Relaxed structures: amorphous SiO2/HfO2 with an oxide layer of 75% Cs and 25% Y

Each slab has the added oxide between SiO2 below and HfO2 above. Learned potentials melted, quenched and relaxed it. DFT then relaxed only its middle, for up to 12 steps.

A slab (Cs6Hf24O102Si24Y2), relaxed in r2SCAN:
158
Lattice="10.5 0 0 0 10.5 0 0 0 30" pbc="T T F"
O 5.884 4.93 5.166
O 6.747 2.186 5.253
O 7.482 9.965 5.319
O 4.007 6.961 5.451
O 6.456 7.503 5.464
O 4.28 2.982 5.615
O 2.395 1.121 5.734
O 2.08 8.963 5.659
Si 5.82 3.424 5.822
O 1.711 3.65 5.819
O 1.597 6.34 5.788
Si 5.43 6.338 5.894
Si 7.099 0.85 6.119
Si 2.645 7.499 6.14
Si 7.484 8.54 6.13
O 9.919 5.189 6.238
O 8.898 7.745 6.177
Si 2.865 2.581 6.255
Si 1.023 4.974 6.43
Si 1.762 10.338 6.489
O 0.201 0.15 6.819
O 5.765 0.5 7.019
O 8.332 1.097 7.139
Si 9.241 6.435 7.067
O 6.34 3.605 7.363
O 5.428 6.012 7.509
O 2.886 7.628 7.745
O 7.07 8.876 7.678
O 7.943 5.783 7.759
Si 9.657 0.679 7.949
O 3.097 2.569 7.855
O 2.472 10.2 7.933
O 1.308 4.886 8.032
Si 6.574 5.019 8.146
O 10.321 6.966 8.188
Si 6.027 9.979 8.269
O 10.076 2.051 8.743
Si 3.154 8.936 8.667
Si 2.313 3.729 8.793
O 4.735 9.194 8.797
O 9.508 10.141 9.203
O 6.673 0.208 9.546
O 9.649 4.519 9.505
Si 10.095 6.104 9.627
O 3.506 4.394 9.682
O 6.521 4.784 9.718
O 1.439 3.043 9.954
Si 10.286 3.094 10.148
O 2.549 8.755 10.16
O 8.89 6.987 10.294
Si 9.684 0.235 10.707
O 0.854 6.16 10.676
O 6.733 8.418 11.042
Si 6.845 10.036 10.994
O 9.753 1.799 11.086
Si 3.687 4.024 11.256
Si 6.537 4.626 11.339
O 0.509 10.076 11.38
O 4.01 2.439 11.516
Si 7.921 7.352 11.514
Si 2.016 9.441 11.527
O 8.34 10.319 11.543
O 10.452 3.931 11.775
O 4.961 4.84 11.794
O 3.085 0.12 11.909
O 5.72 0.214 11.943
O 7.199 3.397 12.025
Si 0.928 5.193 12.019
O 7.109 6.036 11.98
O 2.471 4.593 12.178
Si 4.355 1.062 12.304
O 8.675 7.882 12.809
O 1.9 8.466 12.773
Cs 4.499 7.432 12.968
O 0.552 5.958 13.375
Cs 1.233 1.877 13.474
Cs 7.892 1.5 13.8
Y 0.005 8.059 13.814
O 4.493 1.297 13.885
Cs 8.514 5.025 14.334
O 9.953 10.013 15.063
O 3.265 9.797 15.739
Y 5.081 0.456 15.757
O 9.473 7.453 15.761
O 5.919 2.405 16.46
O 7.073 9.79 16.456
Hf 9.257 9.104 16.575
Cs 5 5.383 16.826
O 2.067 6.71 17.085
Hf 2.767 8.614 17.173
O 4.802 8.283 17.498
Cs 1.105 2.295 17.568
O 0.681 9.199 17.613
O 5.156 0.561 18.251
Hf 6.467 2.255 18.284
Hf 6.278 9.307 18.264
O 7.689 3.876 18.5
O 8.006 8.18 18.546
O 2.68 0.044 18.639
O 7.716 0.699 18.796
O 2.804 4.479 18.769
Hf 1.58 6.058 18.949
O 10.4 4.889 19.245
O 2.698 7.861 19.216
Hf 1.185 9.46 19.582
O 5.092 2.748 19.656
O 10.484 0.515 19.77
O 0.118 7.694 19.845
Hf 3.948 0.648 20.035
Hf 8.727 4.309 20.052
O 5.151 9.302 20.148
O 4.978 5.947 20.176
Hf 8.737 7.692 20.287
Hf 3.821 4.187 20.429
Hf 8.733 0.715 20.473
Hf 4.113 7.616 20.651
O 7.952 5.958 20.821
O 2.895 2.339 20.854
O 8.179 2.552 20.904
O 2.518 5.942 20.914
O 8.024 9.425 20.954
O 2.67 9.624 20.984
O 0.918 0.723 22.541
O 6.169 0.72 22.543
O 6.165 4.21 22.545
O 0.916 7.709 22.54
O 6.167 7.71 22.538
O 0.914 4.21 22.551
O 3.442 0.713 22.732
O 8.692 0.716 22.739
O 3.439 4.209 22.745
O 8.69 4.213 22.748
O 3.438 7.707 22.729
O 8.689 7.714 22.736
Hf 2.322 2.46 23.031
Hf 7.574 2.464 23.033
Hf 2.322 5.957 23.03
Hf 7.574 5.962 23.027
Hf 2.326 9.46 23.018
Hf 7.577 9.464 23.026
Hf 4.908 0.71 24.122
Hf 10.162 0.714 24.125
Hf 4.91 4.208 24.128
Hf 10.158 4.212 24.134
Hf 4.907 7.707 24.117
Hf 10.158 7.713 24.123
O 0.95 2.46 24.504
O 6.198 2.462 24.502
O 0.949 5.965 24.502
O 6.198 5.961 24.494
O 0.95 9.464 24.485
O 3.759 9.458 24.543
O 6.198 9.461 24.489
O 3.759 2.456 24.557
O 9.01 2.462 24.561
O 3.76 5.963 24.553
O 9.008 5.968 24.555
O 9.011 9.463 24.554

A slab (Cs6Hf24O102Si24Y2), relaxed in r2SCAN:
158
Lattice="10.5 0 0 0 10.5 0 0 0 30" pbc="T T F"
O 0.84 8.941 5.071
O 9.098 7.178 5.314
O 3.725 9.862 5.334
O 5.346 7.885 5.39
O 6.382 10.398 5.525
O 1.665 0.791 5.638
O 8.989 4.465 5.576
O 8.192 1.866 5.731
O 2.261 3.598 5.802
O 4.191 5.452 5.767
O 6.791 5.821 5.791
Si 2.143 9.735 5.775
Si 9.937 8.491 5.85
O 8.937 9.77 5.94
Si 5.168 9.394 5.958
Si 8.383 5.905 6.06
Si 7.77 0.373 6.239
Si 5.375 6.476 6.189
Si 1.586 2.216 6.4
Si 9.028 3.075 6.428
O 0.037 2.566 6.606
Si 2.922 4.879 6.594
O 1.899 6.135 6.833
O 2.336 8.826 7.137
O 10.449 7.977 7.305
Si 1.474 7.513 7.613
O 5.347 9.317 7.587
O 8.534 5.994 7.685
O 7.542 0.557 7.834
O 2.355 1.893 7.787
O 5.153 6.781 7.786
O 8.458 3.424 7.926
O 3.437 4.273 8.025
Si 5.214 8.133 8.701
Si 2.932 2.97 8.84
Si 8.52 4.809 8.796
O 1.627 7.205 9.176
Si 7.94 0.802 9.352
O 9.556 0.847 9.487
O 3.935 8.614 9.562
O 9.884 4.938 9.672
O 4.038 2.245 9.765
O 1.714 3.42 9.793
O 6.33 7.815 9.846
O 7.321 4.886 9.882
O 7.203 2.022 10.14
O 0.768 9.457 10.123
O 7.504 10.041 10.274
Si 1.201 7.938 10.554
Si 10.45 0.228 10.702
Si 3.677 9.032 11.108
O 3.373 0.109 11.222
Si 10.153 5.389 11.211
O 0.637 1.538 11.335
Si 3.84 1.653 11.278
Si 1.381 2.975 11.307
O 0.206 6.905 11.288
Si 7.289 5.013 11.526
Si 6.26 7.739 11.485
O 2.418 8.152 11.589
Si 6.763 2.066 11.72
Si 7.994 9.965 11.827
O 0.584 4.242 11.927
O 6.23 6.178 11.883
O 9.597 10.032 11.897
O 5.23 1.721 12.031
O 2.784 2.624 12.05
O 8.764 5.445 12.014
O 4.944 8.551 11.981
O 6.988 3.578 12.198
O 7.455 8.52 12.285
O 7.522 0.864 12.536
Cs 0.144 1.619 14.892
Cs 4.358 8.07 15.128
O 6.96 5.782 15.178
Cs 9.827 5.982 15.178
O 2.347 10.247 15.325
Cs 4.39 1.832 15.915
O 0.178 3.657 16.702
Cs 7.692 9.821 16.772
Cs 2.571 5.237 16.885
Hf 6.732 5.536 17.048
O 1.222 7.85 17.087
Hf 1.815 9.749 17.126
O 0.076 0.228 17.254
O 5.356 4.112 17.446
O 5.71 7.239 17.427
O 8.611 5.251 17.724
O 3.719 10.474 17.913
Hf 9.932 3.803 18.452
O 8.679 1.966 18.802
O 0.635 5.376 19.07
Y 10.488 7.525 19.069
O 9.016 9.223 19.086
O 0.791 2.205 19.213
O 6.354 9.241 19.225
O 1.198 9.484 19.212
Hf 10.112 0.502 19.297
O 5.852 2.008 19.307
O 6.524 5.612 19.333
Hf 5.307 7.364 19.415
Hf 5.11 4.008 19.463
O 3.966 5.857 19.51
Hf 4.872 0.17 19.58
O 3.306 3.436 20.026
O 3.921 8.681 20.058
O 8.694 3.897 20.494
Hf 7.539 2.107 20.619
Y 2.138 5.462 20.677
O 8.824 7.238 20.663
Hf 7.731 9.146 20.746
O 3.374 0.614 20.797
Hf 1.973 2.176 20.818
O 8.722 0.467 20.906
Hf 7.766 5.59 20.909
Hf 2.237 9.32 20.885
O 1.232 7.498 21.087
O 6.191 3.865 21.243
O 6.291 7.406 21.245
O 6.231 0.316 21.275
O 0.852 0.409 21.274
O 0.984 3.811 21.412
O 2.165 2.132 22.942
O 7.413 2.143 22.934
O 2.167 5.638 22.941
O 7.417 5.629 22.934
O 2.163 9.134 22.942
O 7.411 9.131 22.933
O 4.887 2.137 23.129
O 10.139 2.137 23.128
O 4.89 5.635 23.127
O 10.142 5.637 23.133
O 4.886 9.137 23.13
O 10.137 9.136 23.128
Hf 0.756 0.386 23.424
Hf 6.003 0.386 23.417
Hf 0.759 3.886 23.425
Hf 6.01 3.886 23.419
Hf 0.758 7.387 23.426
Hf 6.006 7.386 23.416
Hf 3.425 2.134 24.524
Hf 8.672 2.135 24.518
Hf 3.427 5.634 24.522
Hf 8.671 5.633 24.52
Hf 3.421 9.134 24.525
Hf 8.67 9.134 24.517
O 2.13 0.385 24.896
O 4.573 0.386 24.949
O 7.38 0.387 24.882
O 9.82 0.385 24.946
O 2.136 3.887 24.894
O 4.577 3.885 24.947
O 7.383 3.888 24.895
O 9.824 3.884 24.948
O 2.133 7.387 24.898
O 4.575 7.384 24.946
O 7.381 7.383 24.886
O 9.822 7.387 24.95

A slab (Cs6Hf24O102Si24Y2), relaxed in r2SCAN:
158
Lattice="10.5 0 0 0 10.5 0 0 0 30" pbc="T T F"
O 9.739 0.756 5.078
O 1.187 9.284 5.208
O 9.006 8.667 5.406
O 8.738 3.546 5.505
O 8.251 6.157 5.489
Si 10.173 9.781 5.664
O 3.973 8.956 5.807
O 6.047 0.08 5.923
O 2.245 6.961 5.865
Si 9.345 2.083 5.989
O 5.645 2.652 6.014
O 3.972 4.904 6.014
O 6.487 8.022 6.076
Si 2.411 8.58 6.079
Si 8.047 7.609 6.203
Si 8.325 4.835 6.426
O 3.032 2.526 6.532
Si 5.438 9.182 6.482
Si 4.377 3.445 6.646
Si 6.451 1.424 6.726
O 0.265 2.458 6.655
O 8.058 1.578 6.849
Si 2.793 5.747 6.793
Si 1.647 2.975 7.287
O 1.712 4.614 7.265
O 6.914 4.845 7.273
O 10.213 9.863 7.285
O 9.506 5.06 7.539
O 2.159 9.079 7.615
O 8.411 7.379 7.812
O 3.34 6.514 8.105
O 5.422 9.258 8.125
O 4.755 3.789 8.206
O 0.404 7.352 8.208
Si 0.667 8.96 8.229
O 5.941 1.275 8.259
Si 9.608 6.411 8.437
O 1.731 2.239 8.716
Si 6.05 4.673 8.654
Si 5.118 0.083 9.03
O 3.534 0.425 9.099
Cs 9.453 1.913 9.389
O 5.493 6.014 9.388
Si 3.924 6.467 9.597
O 7.02 3.852 9.688
O 0.408 9.524 9.698
Si 2.66 1.552 9.864
O 9.569 6.001 9.976
O 3.096 5.351 10.411
O 3.706 7.894 10.358
O 5.648 10.468 10.523
O 3.692 2.567 10.554
O 1.572 0.962 10.922
Si 0.659 10.1 11.197
Si 7.314 3.519 11.288
O 7.733 1.955 11.518
Si 9.729 5.66 11.616
O 8.607 4.38 11.731
O 9.702 0.03 11.797
O 0.839 5.045 11.778
O 5.816 3.733 11.937
Si 2.444 5.3 11.912
Si 3.155 8.272 11.877
O 1.72 9.079 11.906
Si 4.377 2.956 11.987
Si 5.41 0.004 12.135
O 2.881 6.786 12.542
O 4.337 9.275 12.472
Si 8.327 0.804 12.622
O 4.702 1.444 12.602
O 3.277 4.025 12.614
O 9.452 6.778 12.638
O 6.925 10.347 12.716
O 8.826 1.364 13.973
Cs 1.623 1.376 14.13
Cs 5.76 6.677 14.45
Cs 9.431 4.232 15.273
O 3.378 8.204 15.999
O 6.76 4.578 16.09
O 3.584 4.941 16.228
O 1.087 10.307 16.292
O 1.29 2.972 16.358
Cs 9.761 8.066 16.354
Cs 6.47 1.457 16.472
O 3.381 1.344 17.008
Hf 3.183 6.627 17.248
Hf 2.825 9.819 17.224
Hf 2.912 3.342 17.365
O 6.899 7.203 17.384
Y 0.377 1.445 17.617
O 8.998 2.513 17.772
Hf 6.439 5.245 17.787
O 1.939 5.207 18.145
O 1.933 8.048 18.131
O 4.718 9.359 18.169
O 5.071 3.529 18.368
O 8.062 9.682 18.424
O 4.668 6.285 18.535
O 8.168 4.91 18.821
Hf 6.362 8.553 18.776
O 1.521 10.458 18.893
O 1.676 2.812 19.132
Hf 8.699 3.042 19.594
O 7.121 1.742 19.901
O 9.949 1.444 20.049
Hf 1.505 4.989 20.02
O 0.22 6.645 19.96
Hf 1.431 8.345 20.048
Hf 5.26 2.681 20.143
O 6.509 6.967 20.146
Hf 8.45 10.475 20.177
O 3.714 1.508 20.292
O 2.802 6.75 20.424
Hf 1.864 1.095 20.475
Y 8.643 6.278 20.477
Hf 4.691 6.141 20.586
O 3.448 4.332 20.719
O 10.088 4.256 20.701
O 10.098 9.293 20.704
O 6.787 9.496 20.709
O 6.384 4.315 20.772
O 2.813 9.573 20.828
O 4.924 7.942 22.349
O 1.389 2.69 22.354
O 4.914 2.691 22.356
O 8.402 2.688 22.359
O 1.404 7.941 22.352
O 8.414 7.939 22.354
O 1.405 10.468 22.545
O 4.91 10.47 22.543
O 1.407 5.216 22.552
O 4.912 5.217 22.552
O 8.408 5.219 22.558
O 8.408 10.47 22.551
Hf 3.157 4.11 22.836
Hf 6.66 4.104 22.845
Hf 10.154 4.104 22.842
Hf 3.158 9.359 22.829
Hf 6.66 9.355 22.833
Hf 10.156 9.354 22.835
Hf 1.401 1.442 23.936
Hf 4.906 1.44 23.937
Hf 8.404 1.441 23.944
Hf 1.41 6.693 23.938
Hf 4.915 6.695 23.937
Hf 8.412 6.695 23.944
O 3.149 2.74 24.303
O 6.654 2.738 24.322
O 10.148 2.738 24.32
O 3.165 7.993 24.301
O 6.665 7.992 24.312
O 10.161 7.991 24.314
O 3.155 0.3 24.355
O 6.652 0.295 24.36
O 10.157 0.295 24.362
O 6.659 5.55 24.369
O 10.163 5.548 24.366
O 3.161 5.553 24.36

A slab (Cs6Hf24O102Si24Y2), relaxed in r2SCAN:
158
Lattice="10.5 0 0 0 10.5 0 0 0 30" pbc="T T F"
O 8.508 2.124 5.422
O 8 7.351 5.433
O 0.157 7.94 5.39
O 2.84 7.321 5.472
O 0.565 1.267 5.577
O 5.411 6.386 5.637
O 2.162 9.77 5.586
O 5.884 2.443 5.662
O 3.276 1.653 5.793
O 7.429 4.682 5.79
O 9.048 9.944 5.788
Si 1.643 8.293 5.969
Si 9.2 8.319 6.039
Si 9.534 1 6.055
Si 7.337 3.072 6.096
Si 6.974 6.236 6.109
Si 1.981 0.748 6.202
Si 3.934 6.487 6.332
Si 4.66 1.943 6.612
O 3.195 5.057 6.557
O 4.979 0.571 7.427
O 9.196 7.953 7.642
O 1.437 8.235 7.566
O 9.583 1.3 7.659
O 7.467 2.858 7.704
O 4.41 3.12 7.701
O 7.012 6.582 7.71
O 1.915 0.639 7.847
Si 3.121 4.091 7.845
O 4.149 7.168 7.773
O 1.792 3.168 7.977
O 7.395 0.229 8.274
Si 8.22 1.629 8.462
Si 5.835 0.018 8.68
Si 8.152 7.243 8.67
Si 1.863 1.843 8.939
O 3.168 5 9.158
O 8.955 5.88 9.181
Si 4.405 7.745 9.219
Si 1.437 8.294 9.185
O 5.329 9.069 9.156
O 0.618 7.098 9.826
O 2.964 8.226 9.778
O 5.625 1.114 9.872
O 3.174 1.876 9.941
O 7.691 8.151 9.871
O 0.867 9.635 9.923
O 8.378 1.887 10.026
O 0.704 1.998 10.063
O 4.928 6.561 10.244
Si 4.122 5.143 10.442
Si 9.991 6.063 10.401
O 4.971 3.766 10.542
Si 4.635 2.159 10.595
O 0.491 4.809 10.787
Si 0.379 9.902 11.443
O 9.331 10.403 11.432
Si 8.395 1.481 11.608
Si 0.767 2.076 11.69
O 3.106 5.306 11.703
O 9.2 6.501 11.707
Y 8.191 8.403 11.929
Si 1.558 4.879 11.999
O 1.307 0.579 12.136
O 4.798 1.757 12.178
O 7.363 2.775 12.213
O 9.763 2.189 12.271
O 0.373 8.548 12.327
O 7.226 0.475 12.43
O 1.611 3.274 12.428
Cs 4.076 8.87 12.63
Si 6.28 1.793 12.927
O 1.065 5.91 13.148
O 6.738 8.037 13.389
Si 0.606 7.488 13.634
Cs 9.332 4.101 14.266
O 9.651 7.372 14.347
O 6.053 1.965 14.495
O 1.831 8.048 14.461
Y 7.509 6.893 14.929
O 6.404 5.026 15.051
Cs 8.445 0.057 15.632
Cs 3.004 0.66 15.603
Cs 3.322 5.697 15.645
Hf 6.16 3.405 16.058
O 7.949 2.757 16.541
O 4.285 3.066 16.627
O 7.284 7.916 16.702
Cs 0.702 7.896 17.221
O 6.345 4.458 18.051
O 2.831 9.649 18.173
O 9.732 1.62 18.296
O 2.438 1.719 18.315
O 9.195 9.448 18.305
O 2.377 4.218 18.392
O 9.714 4.203 18.397
O 5.965 9.723 18.373
O 6.057 2.001 18.463
Hf 4.134 2.895 18.628
Hf 8.029 2.859 18.562
O 3.317 6.786 18.597
Hf 7.564 8.334 18.613
Hf 4.323 8.49 18.729
Hf 0.799 2.823 18.856
O 8.186 6.56 19.353
O 5.827 7.258 19.381
O 0.758 6.584 19.725
Hf 6.273 5.399 19.791
Hf 9.607 0.141 19.872
Hf 2.449 0.233 19.888
Hf 6.11 0.526 19.943
Hf 2.446 5.557 19.861
Hf 9.689 5.464 19.971
O 4.229 1.431 20.103
O 7.924 1.446 20.058
O 4.408 4.391 20.183
O 0.801 1.462 20.281
O 7.846 4.154 20.353
O 4.177 9.36 20.444
O 0.822 9.48 20.373
O 7.731 9.451 20.423
O 0.841 4.114 20.458
O 2.569 0.096 22.047
O 6.066 0.103 22.044
O 9.563 0.099 22.044
O 2.568 5.348 22.048
O 9.567 5.349 22.043
O 6.065 5.354 22.046
O 2.566 2.819 22.24
O 6.065 2.826 22.238
O 9.567 2.822 22.24
O 2.566 8.069 22.241
O 6.066 8.076 22.244
O 9.566 8.072 22.235
Hf 0.817 3.936 22.529
Hf 4.315 3.939 22.529
Hf 7.816 3.94 22.527
Hf 0.817 9.185 22.526
Hf 4.314 9.188 22.531
Hf 7.817 9.19 22.527
Hf 2.565 1.349 23.631
Hf 6.065 1.353 23.628
Hf 9.564 1.351 23.629
Hf 2.565 6.599 23.633
Hf 6.065 6.603 23.632
Hf 9.565 6.602 23.627
O 0.814 0.055 23.998
O 4.317 0.057 24.004
O 7.816 0.058 24.002
O 0.816 5.306 24.001
O 4.317 5.307 24.004
O 7.816 5.308 24
O 0.816 2.497 24.059
O 4.315 2.499 24.055
O 7.815 2.5 24.053
O 0.813 7.748 24.055
O 4.314 7.749 24.059
O 7.819 7.75 24.054

A slab (Cs6Hf24O102Si24Y2), relaxed in r2SCAN:
158
Lattice="10.5 0 0 0 10.5 0 0 0 30" pbc="T T F"
O 2.934 7.616 5.047
O 2.021 5.082 5.201
O 2.283 10.496 5.415
O 10.009 3.853 5.566
O 4.697 5.555 5.605
Si 3.159 6.142 5.731
O 1.854 2.555 5.821
O 7.084 4.106 5.822
Si 2.674 8.983 5.929
Si 1.091 3.98 5.999
O 6.705 0.15 6.18
Si 2.622 1.268 6.399
O 4.266 1.364 6.387
Si 8.585 3.684 6.412
O 9.384 10.019 6.376
Si 6.032 5.204 6.495
O 4.204 9.258 6.507
O 6.965 6.523 6.749
Si 5.177 0.056 6.786
O 8.49 2.088 6.756
O 1.292 8.655 6.761
Si 8.154 0.487 6.907
O 9.471 7.399 6.979
Si 10.236 8.835 7.172
O 2.877 6.383 7.318
O 1.141 4.42 7.566
O 8.774 4.814 7.593
Si 8.352 6.4 7.611
O 2.164 1.002 7.959
O 5.543 4.683 7.969
O 5.476 10.496 8.349
Si 2.068 5.465 8.382
O 8.065 0.122 8.485
O 10.206 9.215 8.753
O 8.085 6.725 9.144
O 3.242 4.711 9.183
Si 4.825 4.905 9.416
Si 2.414 1.433 9.495
O 1.215 6.299 9.48
Si 9.05 9.98 9.615
O 3.988 1.577 9.737
Si 5.079 0.38 9.844
O 1.689 2.822 9.938
O 5.107 6.387 10.056
O 1.805 0.304 10.471
O 5.272 3.835 10.536
O 9.744 0.605 10.553
O 6.401 0.858 10.605
Cs 8.391 3.381 10.614
Si 8.348 7.28 10.634
O 8.305 8.897 10.567
O 4.401 9.653 10.655
Si 0.806 6.308 11.073
O 9.744 6.703 11.171
Si 0.583 0.572 11.511
Si 1.676 3.323 11.506
O 0.878 4.744 11.582
Si 5.606 6.536 11.613
O 7.242 6.625 11.597
O 1.611 7.382 11.963
O 0.82 2.071 12.182
O 3.122 3.548 12.161
Si 4.768 3.751 12.177
Si 4.515 9.311 12.247
Si 6.438 1.112 12.253
O 5.065 7.817 12.384
O 5.347 2.282 12.491
O 5.132 5.301 12.509
O 0.554 9.83 12.529
O 7.896 1.5 12.643
O 5.64 10.291 12.902
O 3.068 9.344 12.966
Si 1.583 8.633 13.081
Cs 8.149 3.92 14.296
O 5.221 3.829 14.534
O 1.107 8.152 14.506
Cs 8.634 10.374 14.793
Cs 3.613 1.376 14.877
Cs 1.41 4.807 15.867
Cs 6.086 7.822 16.161
O 9.916 2.162 16.266
O 7.081 2.204 16.436
Y 5.562 4.143 16.551
O 2.067 9.984 16.628
Hf 0.8 8.303 16.686
O 4.082 5.784 16.954
O 4.665 10.164 16.976
O 2.128 2.462 17.059
O 10.075 6.874 17.118
Hf 0.84 1.008 17.229
O 10.064 9.678 17.23
O 7.648 4.648 17.314
O 7.438 10.03 17.283
Hf 6.075 0.947 17.68
O 4.73 2.496 17.709
Hf 8.645 2.821 17.72
O 2.012 7.951 18.342
Hf 3.455 9.623 18.471
O 9.936 4.207 18.648
O 9.983 1.322 18.722
Y 8.668 6.082 18.676
O 2.281 4.534 18.757
Hf 3.762 6.111 18.847
O 4.707 7.947 18.821
Hf 3.137 2.685 18.858
Hf 8.594 10.031 18.883
O 2.151 0.773 18.984
O 7.534 1.585 18.978
O 7.694 8.104 19.059
O 5.137 4.877 19.46
O 5.233 10.443 19.531
O 10.434 9.604 20.017
Hf 0.736 4.539 20.163
Hf 1.117 7.994 20.277
Hf 6.1 8.523 20.288
O 10.282 6.401 20.354
Hf 0.502 1.153 20.497
O 2.42 6.293 20.481
O 4.372 2.353 20.565
O 1.86 2.782 20.55
O 2.882 9.247 20.554
O 7.699 5.556 20.712
O 7.528 10.154 20.681
O 9.921 2.839 20.896
Hf 5.923 4.859 21.327
Hf 5.854 1.086 21.355
O 5.035 6.86 21.396
O 6.775 3.018 21.662
O 7.383 7.962 21.876
O 1.823 0.788 22.068
O 5.35 9.48 22.069
O 9.834 0.763 22.191
O 1.458 4.644 22.193
O 1.677 7.904 22.208
Hf 3.034 2.652 22.33
Hf 8.673 6.332 22.447
O 9.719 8.122 22.445
Hf 8.64 2.509 22.482
O 4.082 4.47 22.482
Hf 2.977 6.265 22.507
Hf 3.265 9.689 22.516
O 9.328 4.428 22.686
O 4.261 1.113 22.754
O 7.333 0.925 22.85
Hf 8.336 9.631 22.853
O 6.764 5.844 23.227
Hf 5.89 7.708 23.306
O 3.895 7.855 23.568
Hf 0.641 0.862 23.78
Hf 0.465 4.477 23.887
Hf 0.58 8.015 23.906
O 1.853 2.693 23.993
O 1.934 9.74 24.146
O 9.849 2.512 24.174
O 1.846 6.119 24.216
O 9.87 6.303 24.227
O 7.166 8.835 24.258
O 9.907 9.772 24.331

A slab (Cs6Hf24O102Si24Y2), relaxed in r2SCAN:
158
Lattice="10.5 0 0 0 10.5 0 0 0 30" pbc="T T F"
O 0.076 7.246 5.045
O 2.615 6.814 5.221
O 3.907 4.44 5.625
O 7.717 6.801 5.574
O 5.443 2.107 5.711
O 1.752 9.341 5.687
O 6.523 4.466 5.762
Si 1.427 7.761 5.796
O 3.986 0.092 5.871
O 5.176 6.732 5.863
Si 9.23 7.217 5.974
Si 3.738 6.014 6.053
O 6.92 10.473 6.057
Si 5.208 3.607 6.188
O 9.103 8.836 6.16
Si 6.545 5.991 6.33
Si 5.449 0.635 6.391
Si 2.524 10.424 6.618
O 1.488 1.186 6.844
Si 8.323 10.082 6.827
O 9.348 0.839 7.029
O 9.539 5.99 7.018
O 10.342 3.313 7.058
O 1.266 7.563 7.413
Si 0.108 1.765 7.539
O 3.376 6.123 7.638
O 5.057 3.62 7.805
Si 10.142 4.735 7.839
O 5.37 0.556 8.01
O 6.45 5.825 7.981
O 2.964 9.984 8.137
O 7.96 9.428 8.254
O 1.083 5.178 8.449
Si 2.001 6.512 8.409
Si 5.653 4.68 8.868
Si 4.172 0.146 9.016
O 0.348 1.65 9.085
O 9.153 5.141 9.191
Si 6.953 8.974 9.512
O 7.259 7.365 9.652
O 5.324 9.437 9.7
O 4.591 5.459 9.804
O 3.716 1.321 9.943
O 6.532 3.974 10.049
O 2.346 6.61 10.001
Si 8.525 6.374 10.118
Si 0.233 1.271 10.64
O 9.59 7.573 10.58
O 2.796 3.812 10.711
Si 3.268 5.385 10.709
O 7.765 9.58 10.805
O 10.353 10.176 10.768
Si 3.1 2.246 11.206
O 9.674 2.327 11.187
Si 9.259 9.055 11.238
O 1.647 1.492 11.365
O 8.001 5.595 11.447
Si 6.905 4.381 11.611
O 3.406 5.934 12.225
O 7.516 3.078 12.341
O 4.028 2.022 12.428
Cs 2.487 8.977 12.518
O 5.725 4.943 12.558
Si 9.043 2.547 12.681
O 9.295 8.938 12.845
Cs 6.095 0.174 12.941
O 8.86 0.982 13.172
Si 4.457 5.498 13.463
O 9.804 3.466 13.664
Si 9.534 10.201 13.939
Cs 0.433 5.58 14.193
O 0.598 10.274 14.243
O 3.742 4.432 14.435
O 4.711 6.737 14.464
Cs 3.192 1.694 15.135
O 8.729 10.034 15.301
Cs 7.614 2.596 15.985
O 0.477 2.208 16.328
Cs 7.837 7.285 16.277
Y 3.975 5.549 16.35
Y 0.315 10.49 16.508
O 1.995 4.431 17.004
Si 0.591 3.558 17.14
O 9.743 4.473 17.116
O 5.725 4.774 17.077
O 2.279 9.884 17.058
O 9.87 8.96 17.685
O 3.819 6.025 18.734
O 0.677 3.23 18.781
O 7.513 0.644 18.948
O 7.58 3.38 18.852
O 7.635 5.897 18.948
O 4.242 8.698 18.891
O 0.523 0.453 18.959
O 4.211 0.738 18.957
O 4.041 3.494 18.968
O 7.381 8.623 18.959
Hf 2.562 9.978 18.959
Hf 5.876 4.554 19.063
O 0.555 5.82 19.075
Hf 9.251 4.62 19.181
Hf 9.128 9.807 19.225
Hf 2.332 4.601 19.282
Hf 5.816 9.857 19.46
O 2.083 8.347 20.147
Hf 4.028 7.26 20.365
Hf 0.585 1.865 20.461
Hf 7.597 2.038 20.456
Hf 4.068 2.085 20.487
Hf 0.542 7.134 20.537
Hf 7.51 7.222 20.468
O 9.395 8.331 20.546
O 9.392 3.125 20.589
O 5.856 3.13 20.661
O 2.254 3.153 20.726
O 5.725 5.888 20.744
O 2.353 0.621 20.866
O 9.311 0.623 20.942
O 9.259 5.835 20.944
O 2.375 5.893 20.943
O 5.765 8.393 20.875
O 5.833 0.641 20.994
O 0.563 1.761 22.602
O 4.054 1.761 22.602
O 7.56 1.757 22.6
O 0.567 7.009 22.583
O 4.05 7.009 22.584
O 7.56 7.003 22.581
O 0.562 4.479 22.795
O 4.062 4.48 22.795
O 7.561 4.474 22.786
O 0.565 9.733 22.785
O 4.06 9.734 22.785
O 7.562 9.729 22.778
Hf 5.812 0.347 23.077
Hf 9.313 0.346 23.078
Hf 2.312 0.352 23.082
Hf 2.311 5.596 23.073
Hf 5.812 5.591 23.069
Hf 9.312 5.59 23.069
Hf 0.562 3.01 24.189
Hf 4.061 3.01 24.189
Hf 7.562 3.007 24.185
Hf 0.564 8.256 24.169
Hf 4.06 8.258 24.17
Hf 7.562 8.255 24.165
O 2.31 6.964 24.548
O 5.81 6.962 24.535
O 9.313 6.959 24.537
O 2.311 1.714 24.565
O 5.812 1.711 24.555
O 9.312 1.709 24.557
O 2.312 4.159 24.608
O 5.815 4.156 24.607
O 9.308 4.155 24.607
O 2.312 9.406 24.601
O 5.814 9.402 24.596
O 9.31 9.4 24.595
